Relaxed structures: Im-3m Mo(111) on P-3m1 Sb2Te(0001)

1 cell of Mo(111) on 1 of Sb2Te(0001), with [01-1] along [11-20]; the film is strained by −3.1% and −3.1% in the plane and +2.8% along its normal. The learned potential PET-MAD placed the film on the substrate, for up to three pairs of terminations. DFT then relaxed up to 6 Å on each side of the interface, with the rest of the substrate held and the rest of the film rigid, and the same atoms of each slab alone.

The interface (Mo13Sb6Te3), relaxed in r2SCAN+rVV10:
22
Lattice="4.3157 0 0 -2.1579 3.7375 0 0 0 40.32" pbc="T T F"
Te 0 2.493 6.556
Sb 2.163 1.25 8.235
Te 0.001 0.002 10.198
Sb 0 2.492 12.117
Te 2.158 1.246 13.808
Sb 0 0 16.359
Sb 0.018 2.48 17.957
Sb 2.137 1.256 19.918
Sb -2.145 3.724 21.748
Mo 2.176 1.229 22.904
Mo 0.015 2.477 23.743
Mo -2.143 3.723 24.743
Mo 2.176 1.229 25.626
Mo 0.016 2.476 26.55
Mo -2.141 3.722 27.486
Mo 2.181 1.225 28.43
Mo 0.025 2.471 29.401
Mo -2.132 3.718 30.313
Mo 2.185 1.226 31.247
Mo 0.028 2.474 32.242
Mo -2.13 3.721 33.052
Mo 2.188 1.229 33.794

The strained slab of Im-3m Mo(111) alone (Mo13), relaxed in r2SCAN+rVV10:
13
Lattice="4.3157 0 0 -2.1579 3.7375 0 0 0 24" pbc="T T F"
Mo 2.12 1.259 6.63
Mo -0.034 2.503 7.387
Mo 4.269 0.019 8.167
Mo 2.126 1.256 9.174
Mo -0.033 2.502 10.087
Mo 4.282 0.011 11.057
Mo 2.133 1.251 11.994
Mo -0.023 2.497 12.965
Mo 4.293 0.006 13.877
Mo 2.138 1.252 14.811
Mo -0.019 2.5 15.807
Mo 4.295 0.009 16.617
Mo 2.141 1.255 17.358

The interface (Mo13Sb6Te3), relaxed in r2SCAN+rVV10:
22
Lattice="4.3157 0 0 -2.1579 3.7375 0 0 0 40.96" pbc="T T F"
Sb 0.004 0.003 6.733
Sb 0.005 2.499 8.248
Sb 2.154 1.243 10.55
Sb 0 0 12.064
Te 0 2.492 14.615
Sb 2.158 1.246 16.305
Te -2.156 3.737 18.267
Sb -0.007 2.493 20.214
Te 2.154 1.241 22.235
Mo -0.003 2.486 23.469
Mo -2.15 3.726 24.297
Mo 2.16 1.237 25.282
Mo 0.012 2.477 26.158
Mo -2.152 3.727 27.098
Mo 2.166 1.234 28.034
Mo 0.014 2.476 28.977
Mo -2.142 3.722 29.949
Mo 2.173 1.231 30.861
Mo 0.018 2.477 31.795
Mo -2.139 3.724 32.791
Mo 2.175 1.234 33.6
Mo 0.021 2.48 34.342
